Relaxed structures from a DFT study of an SnS-type monolayer of SnS; at -1% biaxial strain

They can include metastable forms, forms that only their symmetry keeps from distorting, and reference structures, such as a clean host or a free molecule. Many lattices were held, and may come from another functional.

A free-standing sheet (2 S and 2 Sn atoms), relaxed in r2SCAN+rVV10:
4
Lattice="4.2925 0 0 0 3.9251 0 0 0 17" pbc="T T F"
Sn 2.341 1.963 7.059
S 0.195 0 7.402
S 2.341 1.963 9.598
Sn 0.195 0 9.941

A free-standing sheet (2 S and 2 Sn atoms), relaxed in r2SCAN+rVV10:
4
Lattice="4.2925 0 0 0 3.9251 0 0 0 17" pbc="T T F"
Sn 2.539 1.963 6.977
S 4.289 0 7.44
S 2.143 1.963 9.518
Sn 0.395 3.924 9.982

A free-standing sheet (2 S and 2 Sn atoms), relaxed in r2SCAN+rVV10:
4
Lattice="4.2925 0 0 0 3.9251 0 0 0 17" pbc="T T F"
Sn 2.014 1.963 6.993
S 0.199 0 7.46
S 2.337 1.963 9.54
Sn 0.523 0 10.007

A free-standing sheet (2 S and 2 Sn atoms), relaxed in r2SCAN+rVV10:
4
Lattice="4.2925 0 0 0 3.9251 0 0 0 17" pbc="T T F"
Sn 2.341 2.056 7.048
S 0.195 3.831 7.415
S 2.341 1.869 9.585
Sn 0.195 0.094 9.952

A free-standing sheet (2 S and 2 Sn atoms), relaxed in r2SCAN+rVV10 while held at one point of the path of reversal:
4
Lattice="4.2925 0 0 0 3.9251 0 0 0 17" pbc="T T F"
Sn 2.017 1.961 6.973
S 0.2 0 7.438
S 2.337 1.962 9.52
Sn 0.52 0.002 9.985

A free-standing sheet (2 S and 2 Sn atoms), relaxed in r2SCAN:
4
Lattice="4.44 0 0 0 3.907 0 0 0 17" pbc="T T F"
Sn 2.422 1.953 7.098
S 0.202 0 7.373
S 2.422 1.953 9.627
Sn 0.202 0 9.902

A free-standing sheet (2 S and 2 Sn atoms), relaxed in r2SCAN:
4
Lattice="4.44 0 0 0 3.907 0 0 0 17" pbc="T T F"
Sn 2.662 1.954 6.994
S 4.401 0 7.432
S 2.181 1.954 9.527
Sn 0.443 0 9.965

A free-standing sheet (2 S and 2 Sn atoms), relaxed in r2SCAN:
4
Lattice="4.44 0 0 0 3.907 0 0 0 17" pbc="T T F"
Sn 2.005 1.953 6.994
S 0.223 0 7.458
S 2.4 1.953 9.542
Sn 0.619 0 10.006

A free-standing sheet (2 S and 2 Sn atoms), relaxed in r2SCAN:
4
Lattice="4.44 0 0 0 3.907 0 0 0 17" pbc="T T F"
Sn 2.422 2.067 7.086
S 0.202 3.793 7.389
S 2.422 1.84 9.611
Sn 0.202 0.114 9.914

A free-standing sheet (2 S and 2 Sn atoms), relaxed in r2SCAN while held at one point of the path of reversal:
4
Lattice="4.44 0 0 0 3.907 0 0 0 17" pbc="T T F"
Sn 2.008 1.953 6.975
S 0.225 3.906 7.435
S 2.399 1.953 9.523
Sn 0.615 0.002 9.983

A free-standing sheet (2 S and 2 Sn atoms), relaxed in PBEsol:
4
Lattice="4.0471 0 0 0 4.0043 0 0 0 17" pbc="T T F"
Sn 2.207 2.002 7.057
S 0.184 0 7.385
S 2.207 2.002 9.615
Sn 0.184 0 9.943

A free-standing sheet (2 S and 2 Sn atoms), relaxed in PBEsol while held at one point of the path of reversal:
4
Lattice="4.0471 0 0 0 4.0043 0 0 0 17" pbc="T T F"
Sn 2.208 1.991 7.037
S 0.184 0.009 7.364
S 2.208 2.012 9.594
Sn 0.183 3.997 9.922

A free-standing sheet (2 S and 2 Sn atoms), relaxed in LDA:
4
Lattice="3.9876 0 0 0 3.9612 0 0 0 17" pbc="T T F"
Sn 2.175 1.981 7.018
S 0.181 0 7.439
S 2.175 1.981 9.561
Sn 0.181 0 9.982
